Relaxed point defects in NiSb23O37H5 (P1)

Each is one defect in a periodic cell, named by the atoms that it adds and removes. Nearby atoms may have rearranged, and its site needn't be the most stable one. Unless it was free, the lattice is the bulk crystal's, which may come from another functional.

One interstitial Ni atom (H10Ni3O74Sb46, charge -1, atomic moments summing to 0.5 μB), loosely relaxed in r2SCAN+rVV10:
133
Lattice="-7.7461 -11.082 -0.0222 3.8555 -5.5059 11.7497 -7.7733 11.1014 0.0639" pbc="T T T"
O -11.72 -0.797 0.047
Sb -5.95 1.234 0.027
Sb -13.566 1.289 0.048
Ni -11.619 2.78 0.066
H -10.895 -0.948 0.56
H -3.152 -0.932 0.555
H -12.773 -1.99 0.905
H -5.071 -1.977 0.899
O -5.239 -2.837 1.346
O -1.476 0.029 1.337
O -2.366 -2.881 1.433
O -12.972 -2.847 1.352
O -9.345 0.054 1.358
O -10.162 -2.858 1.45
O -14.067 0.015 1.464
O -6.395 -0.048 1.462
H -3.327 -2.924 1.635
H -11.114 -2.962 1.675
Sb -7.936 -1.255 1.798
Sb -0.069 -1.261 1.773
Sb -7.756 -6.974 2.122
Sb -3.875 -6.936 2.073
Sb -7.75 4.094 2.175
Sb -3.884 4.22 2.239
O -5.302 -5.584 2.419
O -2.409 -5.649 2.441
H -4.923 -0.7 2.404
O -9.211 -8.296 2.454
O -6.302 -8.261 2.492
H -12.884 -0.769 2.542
O -9.192 2.78 2.531
O -6.285 2.795 2.527
O -10.15 -5.583 2.555
O -5.332 5.551 2.559
H -4.163 -1.864 3.134
O -4.246 -0.893 3.081
H -12.123 -1.938 3.275
O -12.589 -1.089 3.421
O -7.735 -10.376 3.924
O -3.868 -7.665 3.934
Sb -5.668 -4.323 3.934
Sb -2.029 -4.342 3.907
O -3.846 -3.553 3.903
Sb -5.9 -9.555 3.959
O -7.73 -6.17 3.952
Sb -9.77 -4.294 4.019
O -11.596 -3.531 3.986
O -7.773 0.698 3.991
Sb -9.599 1.498 3.988
Sb -5.948 1.528 4.041
Sb -1.82 1.495 3.961
O -7.769 4.908 4
O -3.891 3.461 4.085
Sb -5.691 6.812 4.061
O -9.178 -8.28 5.393
O -6.286 -8.257 5.424
O -5.301 -5.583 5.429
O -2.402 -5.595 5.424
O -10.144 -5.564 5.519
O -9.239 2.801 5.451
O -6.348 2.836 5.472
O -5.325 5.54 5.556
Sb -7.746 -6.966 5.792
Sb -3.855 -6.901 5.786
Sb -7.805 4.121 5.835
Sb -3.871 4.232 5.911
Sb 0.045 -1.173 6.024
Sb -11.563 -1.35 6.115
Sb -3.842 -1.376 6.08
Sb -7.725 -1.194 6.155
O -6.231 -10.954 6.382
O -13.042 -2.665 6.429
O -10.097 -2.687 6.426
O -5.33 -2.68 6.401
O -2.38 -2.704 6.398
O -1.445 0.108 6.429
O -9.195 0.103 6.548
O -6.264 0.125 6.51
Sb -5.881 -9.657 7.829
O -7.735 -8.892 7.849
Sb 2.108 -3.986 7.842
O -3.832 -11.719 7.898
Sb -1.826 -9.692 7.908
Ni -3.86 -8.263 7.87
O -11.583 -4.729 7.911
O -3.86 -4.749 7.869
Sb -9.746 -3.976 7.895
Sb -5.693 -3.987 7.857
Sb -2.027 -3.999 7.854
O 0.048 -1.953 7.85
O -3.858 -0.658 7.93
Sb -1.833 1.413 7.862
Ni -3.869 2.817 7.928
O -7.709 -1.987 7.987
Sb -5.891 1.401 7.969
O -7.744 2.17 7.972
O -5.29 -13.803 9.337
O -6.255 -10.938 9.297
O -1.453 0.123 9.329
O -10.113 -2.675 9.356
O -5.292 -2.742 9.369
O -2.345 -2.722 9.36
O -9.224 0.098 9.443
O -6.27 0.094 9.432
Sb -3.807 -12.511 9.709
Sb -3.83 -1.442 9.742
Sb 0.031 -1.18 9.669
Sb -7.751 -1.222 9.815
Sb -7.786 -6.967 9.895
Sb -0.006 -7.018 9.88
Sb -3.952 -6.812 9.888
Sb -3.846 4.284 9.938
O 2.472 -5.507 10.227
O -9.228 -8.289 10.273
O -1.463 -8.311 10.274
O -6.309 -8.234 10.293
O -2.459 -5.563 10.298
O -10.093 -5.523 10.325
O -5.409 -5.483 10.262
O -6.3 2.837 10.35
O -3.744 -14.49 11.693
O -7.71 -10.421 11.716
O 0.047 -10.403 11.71
Sb -1.805 -9.688 11.672
Sb -5.891 -9.598 11.667
O -3.986 -7.594 11.72
O -0.083 -6.25 11.747
Sb -5.739 -4.092 11.68
Sb 2.158 -4.13 11.653
Sb -1.809 1.412 11.685
Sb -5.892 1.464 11.723
O -3.898 -3.402 11.754
O -3.897 3.499 11.761

One interstitial Ni atom (H10Ni3O74Sb46, charge -3, atomic moments summing to 0.5 μB), loosely relaxed in r2SCAN+rVV10:
133
Lattice="-7.7461 -11.082 -0.0222 3.8555 -5.5059 11.7497 -7.7733 11.1014 0.0639" pbc="T T T"
O -11.557 -4.938 0.025
O -3.94 -0.767 0.015
H -3.136 -0.961 0.543
H -10.979 -0.852 0.496
H -12.709 -1.979 0.857
H -5.077 -1.985 0.916
O -9.358 0.077 1.231
O -12.896 -2.82 1.338
O -1.445 0.004 1.319
O -10.114 -2.893 1.428
O -5.242 -2.845 1.363
O -6.419 -0.073 1.433
O -2.394 -2.875 1.46
O -14.015 0.017 1.466
H -11.084 -2.926 1.612
H -3.355 -2.93 1.661
Sb -0.009 -1.256 1.75
Sb -8.005 -1.245 1.743
Sb -7.766 -6.984 2.142
Sb -3.875 -6.95 2.06
Sb -7.754 4.088 2.162
Sb -3.864 4.204 2.27
O -5.304 -5.581 2.394
O -2.407 -5.646 2.416
H -12.539 -0.673 2.39
H -5.025 -0.729 2.414
O -9.206 -8.298 2.486
O -6.285 -8.259 2.502
O -6.289 2.798 2.541
O -10.142 -5.597 2.578
O -9.194 2.789 2.552
O -5.308 5.549 2.564
H -11.838 -1.85 3.141
O -11.902 -0.876 3.104
O -4.367 -0.903 3.118
H -4.255 -1.873 3.16
O -7.745 -10.405 3.853
O -3.85 -7.697 3.921
Sb -5.686 -4.366 3.939
Sb -2.042 -4.345 3.894
O -3.864 -3.577 3.888
Sb -5.926 -9.574 3.953
O -7.725 -6.184 3.961
Sb -9.767 -4.319 4.039
O -11.578 -3.498 3.99
O -7.765 0.708 4.013
Sb -1.843 1.44 4.013
Sb -9.599 1.498 4
O -7.768 4.916 3.985
Sb -5.669 6.851 4.013
Sb -5.941 1.539 4.061
O -3.921 3.483 4.126
O -9.128 -8.351 5.433
O -6.258 -8.247 5.399
O -5.257 -5.614 5.412
O -2.388 -5.634 5.387
O -10.198 -5.567 5.535
O -9.237 2.806 5.461
O -6.362 2.856 5.479
O -5.37 5.596 5.536
Sb -3.837 -6.945 5.774
Sb -7.821 4.149 5.827
Sb -7.739 -7.004 5.864
Sb -0.09 -1.155 6.01
O -1.714 0.009 5.98
Sb -3.943 4.255 5.952
Sb -11.575 -1.378 6.123
Sb -3.822 -1.353 6.086
Sb -7.672 -1.183 6.158
O -6.444 -10.85 6.396
O -13.058 -2.671 6.448
O -10.105 -2.702 6.419
O -2.4 -2.736 6.379
O -5.334 -2.651 6.484
O -9.191 0.079 6.526
O -6.255 0.165 6.527
Sb -5.94 -9.555 7.805
O -7.536 -8.395 7.818
Ni -3.831 -8.289 7.838
Sb 2.1 -4.008 7.839
Sb -1.888 1.323 7.847
O -3.829 -11.753 7.901
Sb -1.849 -9.733 7.894
O -11.598 -4.755 7.888
O -3.839 -4.771 7.855
Sb -9.757 -4.009 7.878
Sb -5.673 -3.998 7.906
Sb -2.025 -3.989 7.864
O -0.184 -1.802 7.885
Ni -3.892 2.819 7.904
O -7.706 -1.964 7.99
O -3.696 -0.664 7.956
Sb -5.912 1.482 7.969
O -7.797 2.181 7.973
O -5.285 -13.824 9.314
O -6.471 -10.783 9.289
O -10.115 -2.723 9.347
O -5.245 -2.756 9.403
O -2.365 -2.807 9.428
O -9.213 0.068 9.433
O -6.284 0.135 9.409
Sb -3.795 -12.564 9.702
Sb -7.825 -7.031 9.767
Sb -3.722 -1.384 9.812
Sb -7.708 -1.211 9.814
Sb -0.025 -1.174 9.767
Sb -0.039 -7.016 9.889
Sb -3.928 -6.834 9.857
O -1.748 -0.183 9.93
Sb -3.906 4.272 9.896
O -9.183 -8.412 10.232
O -5.349 -5.46 10.176
O 2.43 -5.493 10.209
O -1.478 -8.322 10.297
O -6.289 -8.174 10.312
O -2.415 -5.598 10.281
O -10.144 -5.539 10.273
O -6.327 2.839 10.38
Sb -5.713 -4.048 11.55
Sb -5.897 -9.612 11.616
O -3.706 -14.52 11.658
O 0.035 -10.405 11.716
Sb -1.819 -9.691 11.697
O -3.959 -7.623 11.691
O -7.939 -6.276 11.701
Sb -9.662 -4.274 11.74
Sb 2.186 -4.126 11.664
Sb -1.831 1.352 11.704
O -3.908 3.518 11.736
Sb -2.08 -4.294 11.76
O -3.865 -3.402 11.768
Ni -7.745 -2.721 11.767
Sb -5.903 1.468 11.755

One interstitial Ni atom (H10Ni3O74Sb46, charge -5, atomic moments summing to 0.5 μB), loosely relaxed in r2SCAN+rVV10:
133
Lattice="-7.7461 -11.082 -0.0222 3.8555 -5.5059 11.7497 -7.7733 11.1014 0.0639" pbc="T T T"
O -11.544 -4.942 0.019
O -7.769 2.081 0.037
Sb -13.496 1.204 0.067
H -10.97 -0.893 0.53
H -3.147 -0.89 0.516
H -12.715 -2.004 0.879
H -5.07 -1.999 0.89
O -12.882 -2.857 1.347
O -5.187 -2.859 1.347
O -1.47 0.004 1.268
O -9.364 0.05 1.312
O -10.126 -2.907 1.448
O -6.413 -0.057 1.433
O -2.369 -2.957 1.489
O -14.057 -0.038 1.505
H -11.103 -2.95 1.606
H -3.348 -2.908 1.6
Sb -0.081 -1.3 1.718
Sb -7.97 -1.256 1.767
Sb -3.869 -7.032 2.048
Sb -7.757 -6.992 2.135
Sb -7.767 4.073 2.144
Sb -3.85 4.2 2.252
O -5.272 -5.626 2.389
H -12.65 -0.694 2.427
H -4.971 -0.698 2.374
O -9.217 -8.282 2.488
O -6.303 -8.283 2.508
O -10.135 -5.591 2.549
O -6.285 2.79 2.525
O -10.177 5.384 2.468
O -5.302 5.539 2.542
O -9.192 2.767 2.555
H -11.88 -1.865 3.135
H -4.208 -1.854 3.106
O -12.009 -0.895 3.141
O -4.299 -0.882 3.061
Sb -2.043 -4.347 3.802
O -7.764 -10.396 3.864
O -7.718 -6.176 3.945
Sb -5.662 -4.392 3.904
O -3.857 -3.578 3.878
Sb -5.94 -9.575 3.978
O -3.838 -7.742 3.959
Sb -9.766 -4.294 4.002
O -11.585 -3.502 3.952
O -7.775 0.725 4.008
Sb -9.613 1.501 4.012
Sb -1.854 1.452 4.018
O -7.749 4.909 3.964
Sb -5.676 6.853 3.978
Sb -5.961 1.548 4.052
O -3.928 3.49 4.11
O -2.362 -5.631 5.342
O -9.142 -8.328 5.431
O -6.282 -8.239 5.401
O -5.241 -5.624 5.392
O -10.181 -5.564 5.469
O -9.219 2.797 5.466
O -6.379 2.846 5.473
O -5.366 5.606 5.498
Sb -3.804 -6.932 5.788
Sb -7.825 4.157 5.806
Sb -7.745 -6.983 5.855
O -1.736 0.034 5.946
Sb -3.925 4.29 5.933
Sb -0.108 -1.125 5.986
Sb -11.574 -1.366 6.122
Sb -3.847 -1.36 6.097
Sb -7.67 -1.271 6.221
O -6.468 -10.811 6.381
O -13.069 -2.654 6.414
O -10.129 -2.72 6.355
O -5.334 -2.688 6.435
O -2.394 -2.712 6.367
O -9.177 -0.031 6.741
O -6.248 0.033 6.76
Sb -5.933 -9.519 7.791
O -7.523 -8.344 7.82
Ni -3.83 -8.251 7.84
Sb 2.141 -3.992 7.837
O -7.762 -2.52 7.771
Sb -1.89 1.344 7.829
O -3.936 -11.731 7.884
O -11.561 -4.699 7.875
O -3.843 -4.734 7.862
Sb -5.722 -3.991 7.89
Sb -2.043 -3.956 7.876
Sb -9.66 -3.937 7.869
O -0.2 -1.746 7.867
Ni -3.853 2.872 7.875
Sb -1.883 -9.735 7.998
O -3.644 -0.667 7.951
Sb -5.836 1.478 8.066
O -7.778 2.062 8.165
O -5.248 -13.824 9.316
O -6.471 -10.745 9.277
O -5.312 -2.69 9.341
O -10.061 -2.574 9.27
O -2.374 -2.783 9.435
O -1.901 -10.92 9.592
Sb -3.775 -12.471 9.706
Sb -0.036 -1.128 9.746
O -5.702 0.366 9.664
Sb -7.821 -7.004 9.784
Sb -3.809 -1.378 9.805
Sb -7.791 -1.283 9.776
Sb -0.035 -7.058 9.883
Sb -3.949 -6.812 9.866
O -1.718 -0.09 9.916
Sb -3.869 4.31 9.873
O -9.182 -8.389 10.224
O 2.459 -5.469 10.176
O -5.374 -5.45 10.232
O -1.51 -8.301 10.329
O -6.295 -8.166 10.318
O -2.432 -5.579 10.277
O -10.118 -5.521 10.305
O -6.293 2.897 10.445
O 0.054 -10.421 11.604
Sb -5.894 -9.596 11.616
Sb -5.774 -4.07 11.629
Sb 2.21 -4.101 11.613
O -3.676 -14.534 11.679
Sb -1.811 -9.747 11.675
O -3.981 -7.603 11.708
O -7.934 -6.317 11.741
O -0.093 -6.219 11.726
Sb -2.109 -4.271 11.739
Sb -1.822 1.348 11.672
Sb -5.85 1.387 11.675
O -3.865 3.529 11.698
Ni -7.785 -2.741 11.759

One interstitial Sb atom (H10Ni2O74Sb47, charge +1), loosely relaxed in r2SCAN+rVV10:
133
Lattice="-7.7461 -11.082 -0.0222 3.8555 -5.5059 11.7497 -7.7733 11.1014 0.0639" pbc="T T T"
O -3.808 -4.863 0.016
Sb -13.636 1.116 0.108
H -11.153 -1.269 0.316
H -3.093 -0.96 0.489
H -4.867 -1.977 0.798
H -13.309 -1.929 1.083
O -5.421 -2.694 1.234
O -2.327 -2.812 1.299
O -10.553 -2.585 1.267
O -1.574 0.059 1.287
O -13.095 -2.853 1.35
H -11.521 -2.848 1.432
O -14.161 -0.268 1.418
O -9.03 -0.156 1.411
O -6.178 -0.001 1.473
Sb -7.403 -1.499 1.711
H -3.105 -3.046 1.838
Sb -0.332 -1.362 1.752
Sb -7.654 -6.95 2.125
Sb -3.793 -6.859 2.178
Sb -7.662 4.099 2.172
Sb -3.801 4.305 2.19
H -4.577 -0.649 2.331
O -6.225 -8.277 2.481
O -9.161 -8.205 2.46
O -5.261 -5.553 2.506
O -2.318 -5.575 2.542
O -10.175 -5.4 2.526
O -6.208 2.792 2.491
O -5.356 5.523 2.511
O -9.113 2.787 2.555
Sb -10.495 -0.787 2.776
H -13.473 -0.888 2.882
O -3.953 -0.894 3.037
H -4.017 -1.86 3.166
H -12.728 -2.028 3.675
O -13.399 -1.31 3.774
O -7.702 -10.312 3.944
O -7.667 -6.124 3.94
O -3.772 -3.513 3.855
Sb -1.779 1.56 3.943
Sb -5.871 -9.51 4.022
O -3.783 -7.628 4.03
Sb -5.611 -4.276 3.986
Sb -1.959 -4.315 4.04
Sb -9.863 -4.141 4.045
O -11.734 -3.472 3.98
Sb -5.775 1.574 4.009
O -3.848 3.53 4.037
O -7.672 4.881 4.019
Sb -5.786 6.721 4.032
O -7.602 0.772 4.063
Sb -9.396 1.578 4.084
O -9.174 -8.215 5.391
O -6.261 -8.184 5.446
O -2.355 -5.562 5.53
O -10.163 -5.49 5.495
O -5.234 -5.517 5.489
O -6.211 2.841 5.481
O -9.143 2.868 5.513
O -5.325 5.515 5.556
Sb -7.742 -6.904 5.771
Sb -3.824 -6.859 5.853
Sb -7.636 4.142 5.882
Sb -3.825 4.246 5.883
Sb -7.703 -1.116 5.997
Sb 0.084 -1.14 6.013
Sb -3.806 -1.381 6.083
Sb -11.584 -1.319 6.123
O -6.213 -10.906 6.415
O -10.142 -2.686 6.378
O -5.269 -2.718 6.376
O -2.351 -2.724 6.384
O -13.077 -2.601 6.441
O -6.199 0.122 6.445
O -1.444 0.123 6.412
O -9.181 0.184 6.419
Sb -1.785 -9.656 7.845
Ni -3.826 -8.262 7.842
Sb -5.643 -4.003 7.84
Sb 2.103 -3.944 7.829
O -7.721 -1.924 7.821
Sb -1.846 1.409 7.835
O -3.789 -11.721 7.909
Sb -5.879 -9.615 7.871
O -7.746 -8.884 7.851
O -3.807 -4.752 7.915
O -11.599 -4.697 7.892
Sb -9.766 -3.961 7.857
Sb -1.979 -3.983 7.863
O 0.062 -1.897 7.866
O -3.815 -0.679 7.937
Sb -5.864 1.424 7.885
O -7.709 2.212 7.868
Ni -3.852 2.836 7.887
O -5.26 -13.799 9.349
O -6.253 0.137 9.349
O -1.443 0.168 9.341
O -6.229 -10.892 9.361
O -10.043 -2.668 9.353
O -5.344 -2.725 9.36
O -2.34 -2.728 9.38
O -9.167 0.149 9.37
Sb -3.76 -12.53 9.711
Sb -7.849 -6.987 9.684
Sb -3.841 -1.468 9.743
Sb -7.71 -1.22 9.652
Sb 0.038 -1.145 9.682
Sb 0.023 -7.001 9.823
Sb -3.825 -6.797 9.799
Sb -3.919 4.256 9.901
O -1.426 -8.329 10.176
O -6.365 -8.226 10.173
O -5.268 -5.516 10.196
O 2.394 -5.534 10.192
O -6.296 2.805 10.248
O -9.279 -8.238 10.252
O -10.191 -5.562 10.278
O -2.327 -5.594 10.289
O -7.722 -6.105 11.484
Sb -1.789 -9.681 11.574
Sb -5.994 -9.489 11.641
O -3.926 -7.638 11.609
Sb 2.126 -4.102 11.587
Sb -1.889 1.434 11.612
Sb -5.881 1.46 11.633
O -3.771 -14.55 11.697
O -7.782 -10.349 11.726
O -0.074 -6.368 11.733
Sb -5.647 -4.285 11.706
Sb -1.995 -4.237 11.732
O -4.024 3.421 11.719
O -3.831 -3.501 11.753

One interstitial Sb atom (H10Ni2O74Sb47, charge +3), loosely relaxed in r2SCAN+rVV10:
133
Lattice="-7.7461 -11.082 -0.0222 3.8555 -5.5059 11.7497 -7.7733 11.1014 0.0639" pbc="T T T"
O -3.892 -0.924 0.048
O -3.775 -4.807 0.086
Sb -9.612 1.229 0.081
O -7.797 1.994 0.08
H -11.013 -1.197 0.304
H -3.062 -1.163 0.517
H -12.912 -1.983 0.701
H -4.827 -1.958 0.756
O -5.434 -2.654 1.197
O -13.084 -2.781 1.255
O -14.146 0.054 1.341
O -10.423 -2.747 1.402
O -2.213 -2.746 1.363
O -1.465 0.039 1.366
H -11.363 -3.06 1.522
O -9.3 -0.197 1.503
O -6.239 0.026 1.476
Sb -7.219 -1.621 1.651
Sb -0.185 -1.361 1.746
H -13.268 -0.199 1.75
H -2.914 -3.026 1.99
Sb -7.744 -6.963 2.161
Sb -3.839 -6.807 2.207
Sb -7.771 4.138 2.224
Sb -3.902 4.251 2.203
H -4.478 -0.623 2.29
O -9.182 -8.307 2.43
O -6.265 -8.231 2.531
O -10.134 -5.58 2.528
H -12.531 -1.668 2.546
O -6.294 2.85 2.544
O -2.329 -5.556 2.579
O -5.292 -5.504 2.566
O -9.209 2.793 2.557
O -5.315 5.613 2.551
O -12.07 -0.807 2.673
Sb -10.167 -1.321 2.919
O -4.035 -0.862 3.119
H -3.968 -1.835 3.167
O -11.489 -3.476 3.943
O -3.714 -3.489 3.874
Sb -1.816 1.502 3.948
O -7.724 -10.372 3.965
Sb -5.919 -9.523 4.002
O -7.821 -6.161 4
Sb -5.919 1.549 4.012
O -3.873 3.487 4.047
O -3.805 -7.614 4.05
Sb -9.687 -4.427 4.059
Sb -1.907 -4.349 4.108
Sb -5.555 -4.219 4.056
O -7.758 0.776 4.096
Sb -9.551 1.618 4.111
O -7.783 4.93 4.06
Sb -5.6 6.881 4.06
O -9.195 -8.297 5.411
O -6.281 -8.238 5.467
O -5.259 -5.519 5.524
O -6.25 2.869 5.482
O -5.303 5.569 5.526
O -10.173 -5.582 5.581
O -2.395 -5.551 5.604
O -9.188 2.88 5.559
Sb -7.783 -6.987 5.833
Sb -3.858 -6.872 5.884
Sb -7.689 4.156 5.901
Sb -3.915 4.192 5.885
Sb -11.615 -1.373 6.149
Sb -3.822 -1.388 6.126
Sb 0.019 -1.158 6.06
Sb -7.752 -1.104 6.073
O -13.095 -2.68 6.411
O -5.292 -2.729 6.402
O -6.239 -10.969 6.463
O -10.15 -2.682 6.452
O -2.38 -2.733 6.46
O -6.245 0.132 6.479
O -1.483 0.089 6.465
O -9.24 0.161 6.507
O -3.829 -11.776 7.923
Sb -5.899 -9.628 7.855
Sb -1.807 -9.637 7.895
O -7.764 -8.904 7.869
Ni -3.869 -8.26 7.886
O -11.659 -4.719 7.939
Sb -9.818 -4.017 7.867
Sb -5.712 -3.976 7.884
Sb -2.047 -4.013 7.927
Sb 2.039 -3.972 7.851
O -7.749 -1.925 7.888
O 0.039 -1.927 7.895
Sb -5.884 1.44 7.901
Sb -1.873 1.393 7.884
O -7.728 2.224 7.913
Ni -3.878 2.83 7.905
O -3.887 -4.764 8.029
O -3.836 -0.669 7.975
O -5.371 -13.776 9.34
O -6.258 -10.863 9.429
O -5.42 -2.669 9.383
O -1.453 0.138 9.387
O -9.163 0.169 9.448
O -6.249 0.169 9.395
O -10.142 -2.788 9.465
O -2.403 -2.756 9.46
Sb -3.848 -12.561 9.729
Sb -7.889 -7.015 9.728
Sb -7.666 -1.206 9.705
Sb 0.023 -1.191 9.713
Sb -3.914 -6.745 9.821
Sb -3.888 -1.451 9.78
Sb 0.019 -7.001 9.853
Sb -3.969 4.288 9.883
O -9.302 -8.32 10.213
O -1.419 -8.333 10.178
O -6.375 -8.204 10.231
O -10.195 -5.549 10.227
O 2.366 -5.509 10.239
O -2.385 -5.584 10.33
O -5.38 -5.521 10.319
O -6.268 2.842 10.303
Sb -1.764 -9.746 11.499
Sb -5.944 -9.628 11.487
Sb -9.83 -4.109 11.538
O -3.943 -7.657 11.606
O -7.897 -6.261 11.595
Sb -1.872 1.373 11.609
O -3.865 -14.464 11.654
Sb -2.093 -4.188 11.735
Sb 2.055 -4.147 11.693
Sb -5.847 1.489 11.681
O -3.955 3.495 11.715
O -7.753 -10.373 11.759

One interstitial Sb atom (H10Ni2O74Sb47, charge +5), loosely relaxed in r2SCAN+rVV10:
133
Lattice="-7.7461 -11.082 -0.0222 3.8555 -5.5059 11.7497 -7.7733 11.1014 0.0639" pbc="T T T"
O -7.687 -8.972 -0.002
Sb -5.826 1.189 0.098
O -7.608 2.104 0.073
Sb -9.458 1.489 0.193
H -3.099 -0.891 0.504
H -10.903 -0.929 0.571
H -4.998 -1.965 0.89
H -12.777 -1.928 0.917
O -5.076 -2.86 1.298
O -1.544 -0.038 1.287
O -12.93 -2.796 1.358
O -9.242 -0.008 1.434
O -2.511 -3.125 1.526
H -3.533 -3.034 1.526
O -10.133 -2.899 1.462
O -6.318 -0.098 1.518
O -14.092 -0.015 1.482
H -11.106 -2.904 1.625
Sb -0.077 -1.272 1.725
Sb -7.846 -1.333 1.828
Sb -7.79 -7.134 1.978
Sb -3.928 -6.98 2.022
Sb -7.715 4.061 2.065
Sb -3.873 4.229 2.196
O -5.315 -5.585 2.292
O -9.173 2.654 2.322
O -6.295 -8.339 2.436
H -12.543 -0.63 2.376
O -10.157 5.329 2.406
O -9.238 -8.36 2.452
O -10.114 -5.611 2.54
O -6.243 2.809 2.475
O -5.297 5.604 2.476
H -5.299 -0.877 2.771
O -11.838 -0.802 3.028
H -11.814 -1.769 3.157
Sb -1.934 -4.135 3.283
H -4.618 -2.122 3.468
O -5.121 -1.301 3.637
Sb -6.175 -4.628 3.754
Sb -5.944 -9.615 3.94
O -3.932 -7.721 3.875
O -7.517 -6.209 3.892
Sb -9.82 -4.241 3.939
Sb -9.557 1.406 3.87
O -7.738 4.875 3.881
O -7.788 -10.437 3.973
O -3.737 -3.587 3.974
O -11.62 -3.459 3.985
O -7.727 0.72 3.966
Sb -1.866 1.474 3.978
Sb -5.907 1.57 3.977
O -3.935 3.463 4.049
Sb -5.688 6.836 3.991
O -9.233 -8.213 5.318
O -9.337 2.992 5.254
O -6.324 -8.333 5.428
O -10.139 -5.521 5.448
O -2.525 -5.506 5.432
O -5.257 -5.357 5.382
O -6.42 2.754 5.481
O -5.377 5.495 5.464
Sb -3.404 -7.29 5.698
Sb -7.684 4.219 5.737
Sb -7.752 -7.043 5.827
Sb -3.826 -4.07 5.893
Sb -3.834 4.272 5.859
Sb -0.036 -1.062 5.961
Sb -11.62 -1.364 6.079
Sb -7.889 -1.254 6.085
Sb -4.277 -0.836 6.142
O -5.131 -2.656 6.33
O -6.26 -10.978 6.402
O -2.359 -2.841 6.39
O -13.063 -2.683 6.423
O -10.015 -2.58 6.417
O -9.178 0.204 6.423
O -1.476 0.211 6.428
O -6.167 0.009 6.534
Sb -5.928 -9.586 7.759
O -7.779 -8.803 7.793
Ni -3.839 -8.279 7.848
O -11.532 -4.72 7.825
O -3.877 -4.618 7.791
Sb 2.164 -4.018 7.838
O -3.763 -11.712 7.855
Sb -1.877 -9.741 7.89
Sb -9.718 -3.935 7.877
O -7.717 -1.921 7.919
O -0.191 -1.922 7.874
Sb -5.97 1.538 7.916
Sb -1.879 1.466 7.904
O -7.825 2.194 7.879
Ni -3.909 2.87 7.878
Sb -1.473 -3.564 8.037
O -3.849 -0.557 8.035
Sb -5.704 -4.193 8.49
O -6.258 -10.876 9.22
O -5.302 -13.787 9.291
O -10.101 -2.702 9.396
O -9.243 0.115 9.418
O -6.309 0.243 9.41
O -1.477 0.182 9.358
O -5.312 -2.592 9.526
O -2.315 -2.608 9.504
Sb -3.814 -12.515 9.665
Sb -7.738 -1.173 9.747
Sb -3.79 -1.324 9.836
Sb 0.053 -1.014 9.798
Sb -7.814 -6.957 9.904
Sb -0.083 -6.951 9.862
Sb -3.804 -6.838 9.897
Sb -3.882 4.28 9.91
O -1.528 -8.281 10.236
O 2.455 -5.484 10.163
O -5.189 -5.319 10.174
O -9.24 -8.275 10.267
O -6.287 -8.169 10.285
O -10.142 -5.551 10.298
O -2.341 -5.586 10.322
O -6.39 2.87 10.35
Sb -5.94 1.382 11.533
O 0.01 -10.5 11.639
O -7.695 -10.409 11.614
Sb -1.812 -9.681 11.63
Sb -5.861 -9.56 11.633
Sb 2.088 -4.155 11.622
O -3.949 -7.587 11.711
Sb -1.806 1.454 11.72
O -3.94 3.474 11.723
O -0.08 -6.258 11.753
O -7.82 -6.199 11.763
Sb -9.793 -4.245 11.777
